Relaxed structures: Pmn21 Ag3PSe4(010) on P41212 TeO2(110)

1 cell of Ag3PSe4(010) on 1 of TeO2(110), with [001] along [1-10]; the film is strained by −0.9% and −4.7% in the plane and +3.3% along its normal. The learned potential PET-MAD placed the film on the substrate, for up to three pairs of terminations. DFT then relaxed up to 6 Å on each side of the interface, with the rest of the substrate held and the rest of the film rigid, and the same atoms of each slab alone.

The interface (24 Ag, 48 O, 8 P, 32 Se and 24 Te atoms), relaxed in r2SCAN+rVV10:
136
Lattice="6.7541 0 0 0 7.6001 0 0 0 64" pbc="T T F"
O 5.139 2.938 6.769
Te 3.637 2.231 7.466
Te 6.246 7.58 7.574
O 4.346 0.399 7.772
O 6.204 6.059 8.641
O 0.322 1.213 8.692
O 3.799 2.478 9.374
O 2.92 5.314 9.478
O 1.272 3.252 10.247
O 5.357 4.215 10.5
Te 3.271 3.938 10.625
Te 6.542 5.653 10.722
Te 0.089 1.886 10.765
Te 3.306 7.555 10.895
O 5.351 7.076 11.124
O 1.258 0.441 11.196
O 3.745 1.356 12.114
O 2.918 6.146 12.113
O 0.411 2.395 12.78
O 6.377 5.246 12.822
O 4.713 3.311 13.736
O 2.041 4.289 13.736
Te 0 3.8 13.989
Te 3.531 1.9 14.143
Te 3.223 5.7 14.143
Te 0 0 14.298
O 4.713 0.489 14.551
O 2.041 7.111 14.551
O 0.407 1.411 15.479
O 6.347 6.189 15.479
O 3.784 2.389 16.185
O 2.97 5.211 16.185
O 1.336 3.311 17.113
O 5.418 4.289 17.113
Te 3.377 3.8 17.366
Te 0.154 1.9 17.521
Te 6.6 5.7 17.521
Te 3.377 0 17.675
O 1.336 0.489 17.928
O 5.418 7.111 17.928
O 3.784 1.411 18.856
O 2.97 6.189 18.856
O 0.407 2.389 19.562
O 6.347 5.211 19.562
O 4.713 3.311 20.49
O 2.041 4.289 20.49
Te 0 3.8 20.743
Te 3.531 1.9 20.898
Te 3.223 5.7 20.898
Te 0 0 21.052
O 4.713 0.489 21.305
O 2.041 7.111 21.305
O 0.353 1.494 22.168
O 6.336 6.258 22.329
O 3.862 2.344 22.922
O 3.056 5.164 22.936
O 1.428 3.284 23.86
O 5.532 4.212 23.874
Te 3.483 3.748 24.125
O 1.456 0.393 24.329
Te 0.279 1.846 24.261
Te 6.691 5.654 24.304
Te 3.522 0.117 24.419
O 5.469 6.903 24.976
O 3.828 1.488 25.568
O 2.809 6.356 25.687
O 0.805 2.121 26.299
O 6.641 4.828 26.388
O 2.675 4.159 27.165
Te 0.788 3.594 27.429
Te 3.291 5.97 27.497
O 1.809 6.452 28.455
Se 5.321 1.101 29.442
Se 5.245 4.633 29.737
Ag 1.023 0.445 30.031
Ag 0.914 4.954 30.621
Se 2.406 2.68 30.772
P 4.649 2.759 30.784
Ag 5.311 6.81 31.219
Se 2.439 6.638 31.846
Se 5.675 2.76 32.767
Ag 1.72 2.804 33.294
Se 5.884 6.585 33.732
P 1.362 6.601 33.763
Ag 4.526 1.223 34.541
Ag 4.53 4.373 34.535
Se 2.003 0.756 34.938
Se 2.002 4.83 34.935
Se 5.384 1.032 37.083
Se 5.381 4.555 37.086
Ag 1.156 0.56 37.49
Ag 1.149 5.035 37.48
Se 2.495 2.797 38.27
P 4.712 2.792 38.268
Ag 5.041 6.595 38.683
Se 2.355 6.591 39.175
Se 5.722 2.792 40.252
Ag 1.657 2.793 40.736
Se 5.874 6.597 41.149
P 1.337 6.594 41.155
Ag 4.526 1.223 41.942
Ag 4.53 4.373 41.936
Se 2.003 0.756 42.339
Se 2.002 4.83 42.336
Se 5.384 1.032 44.483
Se 5.381 4.555 44.487
Ag 1.156 0.56 44.891
Ag 1.149 5.035 44.881
Se 2.495 2.797 45.671
P 4.712 2.792 45.669
Ag 5.041 6.595 46.083
Se 2.355 6.591 46.575
Se 5.722 2.792 47.653
Ag 1.657 2.793 48.137
P 1.337 6.594 48.556
Se 5.874 6.597 48.55
Ag 4.526 1.223 49.343
Ag 4.53 4.373 49.337
Se 2.003 0.756 49.74
Se 2.002 4.83 49.737
Se 5.384 1.032 51.884
Se 5.381 4.555 51.888
Ag 1.156 0.56 52.292
Ag 1.149 5.035 52.282
Se 2.482 2.795 53.031
P 4.708 2.793 53.021
Ag 5.08 6.594 53.586
Se 2.287 6.594 54.069
Se 5.747 2.788 54.982
Ag 1.746 2.797 55.538
Ag 4.137 1.135 56.099
Ag 4.142 4.443 56.099
P 1.254 6.594 56.081
Se 5.786 6.588 56.111
Se 1.898 0.765 57.252
Se 1.908 4.825 57.252

The strained slab of Pmn21 Ag3PSe4(010) alone (24 Ag, 8 P and 32 Se atoms), relaxed in r2SCAN+rVV10:
64
Lattice="6.7541 0 0 0 7.6001 0 0 0 40.96" pbc="T T F"
Se 5.263 1.007 6.646
Se 5.259 4.567 6.646
Ag 0.763 0.646 7.782
Se 2.406 2.787 7.795
P 4.638 2.786 7.819
Ag 0.762 4.928 7.774
Ag 5.13 6.587 8.329
Se 2.381 6.584 8.908
Se 5.648 2.784 9.835
Ag 1.68 2.779 10.317
Se 5.855 6.586 10.843
P 1.328 6.582 10.859
Ag 4.516 1.212 11.609
Ag 4.521 4.362 11.603
Se 1.993 0.744 12.006
Se 1.993 4.819 12.003
Se 5.375 1.021 14.15
Se 5.372 4.544 14.154
Ag 1.139 5.023 14.547
Ag 1.146 0.549 14.558
Se 2.485 2.785 15.338
P 4.703 2.781 15.335
Ag 5.031 6.583 15.75
Se 2.345 6.58 16.242
Se 5.712 2.781 17.319
Ag 1.647 2.781 17.803
P 1.327 6.583 18.223
Se 5.864 6.586 18.217
Ag 4.516 1.212 19.009
Ag 4.521 4.362 19.003
Se 1.993 0.744 19.407
Se 1.993 4.819 19.403
Se 5.375 1.021 21.551
Se 5.372 4.544 21.554
Ag 1.139 5.023 21.948
Ag 1.146 0.549 21.958
Se 2.485 2.785 22.738
P 4.703 2.781 22.736
Ag 5.031 6.583 23.151
Se 2.345 6.58 23.643
Se 5.712 2.781 24.72
Ag 1.647 2.781 25.204
P 1.327 6.583 25.623
Se 5.864 6.586 25.617
Ag 4.516 1.212 26.41
Ag 4.521 4.362 26.404
Se 1.993 0.744 26.807
Se 1.993 4.819 26.804
Se 5.375 1.021 28.952
Se 5.372 4.544 28.955
Ag 1.139 5.023 29.349
Ag 1.146 0.549 29.359
Se 2.473 2.784 30.098
P 4.698 2.781 30.088
Ag 5.07 6.583 30.653
Se 2.277 6.583 31.137
Se 5.738 2.777 32.049
Ag 1.737 2.786 32.606
P 1.244 6.583 33.148
Ag 4.127 1.124 33.166
Ag 4.133 4.431 33.166
Se 5.776 6.577 33.178
Se 1.889 0.753 34.319
Se 1.899 4.814 34.32

The interface (24 Ag, 48 O, 8 P, 32 Se and 24 Te atoms), relaxed in r2SCAN+rVV10:
136
Lattice="6.7541 0 0 0 7.6001 0 0 0 64" pbc="T T F"
O 4.801 0.999 6.752
Te 0.072 0.448 7.215
Te 3.284 1.982 7.219
O 2.216 0.449 7.484
O 0.128 1.951 8.328
O 6.411 6.646 8.353
O 3.731 2.397 9.03
O 2.911 5.323 9.093
O 5.436 4.394 9.838
O 1.33 3.455 10.18
Te 3.364 4.003 10.257
Te 6.614 5.776 10.349
Te 0.114 2.041 10.455
Te 3.362 7.571 10.545
O 1.271 0.549 10.623
O 5.359 7.1 10.906
O 3.705 1.386 11.77
O 2.868 6.176 11.754
O 6.356 5.154 12.389
O 0.426 2.323 12.529
O 4.713 3.311 13.395
O 2.041 4.289 13.395
Te 0 3.8 13.648
Te 3.531 1.9 13.802
Te 3.223 5.7 13.802
Te 0 0 13.957
O 4.713 0.489 14.21
O 2.041 7.111 14.21
O 0.407 1.411 15.138
O 6.347 6.189 15.138
O 3.784 2.389 15.844
O 2.97 5.211 15.844
O 1.336 3.311 16.772
O 5.418 4.289 16.772
Te 3.377 3.8 17.025
Te 0.154 1.9 17.18
Te 6.6 5.7 17.18
Te 3.377 0 17.334
O 1.336 0.489 17.587
O 5.418 7.111 17.587
O 3.784 1.411 18.515
O 2.97 6.189 18.515
O 0.407 2.389 19.221
O 6.347 5.211 19.221
O 4.713 3.311 20.149
O 2.041 4.289 20.149
Te 0 3.8 20.402
Te 3.531 1.9 20.557
Te 3.223 5.7 20.557
Te 0 0 20.711
O 4.713 0.489 20.964
O 2.041 7.111 20.964
O 6.304 6.134 21.82
O 0.399 1.356 21.96
O 3.876 2.382 22.612
O 3.049 5.178 22.601
O 1.397 3.29 23.517
O 5.504 4.338 23.747
Te 3.403 3.772 23.813
Te 6.676 5.816 23.861
Te 0.152 1.94 23.998
Te 3.421 0.179 24.135
O 5.457 7.201 24.235
O 1.343 0.574 24.497
O 3.857 1.482 25.311
O 3.078 6.212 25.383
O 0.262 2.737 26.019
O 0.084 5.655 25.968
O 4.652 4.346 26.892
Te 6.647 4.196 27.086
Te 3.678 5.987 27.187
O 2.211 5.12 27.876
Se 5.981 1.948 29.622
Se 6.007 6.016 29.734
Ag 1.738 5.394 30.205
Ag 1.56 2.326 30.641
Se 3.11 0.128 30.805
P 5.34 0.214 30.859
Ag 5.931 3.942 31.288
Se 3.125 3.987 31.873
Se 6.369 0.233 32.841
Ag 2.404 0.229 33.318
P 2.021 4.028 33.8
Se 6.55 4.036 33.8
Ag 5.198 1.806 34.569
Ag 5.194 6.256 34.575
Se 2.67 2.263 34.969
Se 2.671 5.788 34.972
Se 6.049 1.988 37.12
Se 6.052 6.065 37.116
Ag 1.817 2.467 37.514
Ag 1.824 5.593 37.524
Se 3.163 0.229 38.304
P 5.38 0.225 38.301
Ag 5.709 4.028 38.716
Se 3.023 4.024 39.208
Se 6.39 0.225 40.286
Ag 2.325 0.226 40.769
P 2.005 4.027 41.189
Se 6.542 4.03 41.183
Ag 5.198 1.806 41.97
Ag 5.194 6.256 41.976
Se 2.67 2.263 42.37
Se 2.671 5.788 42.373
Se 6.049 1.988 44.521
Se 6.052 6.065 44.517
Ag 1.817 2.467 44.914
Ag 1.824 5.593 44.925
Se 3.163 0.229 45.704
P 5.38 0.225 45.702
Ag 5.709 4.028 46.117
Se 3.023 4.024 46.609
Se 6.39 0.225 47.686
Ag 2.325 0.226 48.17
P 2.005 4.027 48.589
Se 6.542 4.03 48.584
Ag 5.198 1.806 49.37
Ag 5.194 6.256 49.376
Se 2.67 2.263 49.77
Se 2.671 5.788 49.773
Se 6.049 1.988 51.921
Se 6.052 6.065 51.918
Ag 1.817 2.467 52.315
Ag 1.824 5.593 52.325
Se 3.15 0.228 53.064
P 5.376 0.226 53.054
Ag 5.748 4.027 53.619
Se 2.955 4.027 54.103
Se 6.415 0.221 55.015
Ag 2.414 0.23 55.572
Ag 4.81 1.875 56.132
P 1.922 4.027 56.114
Se 6.454 4.021 56.144
Ag 4.805 6.168 56.132
Se 2.576 2.258 57.286
Se 2.566 5.798 57.285
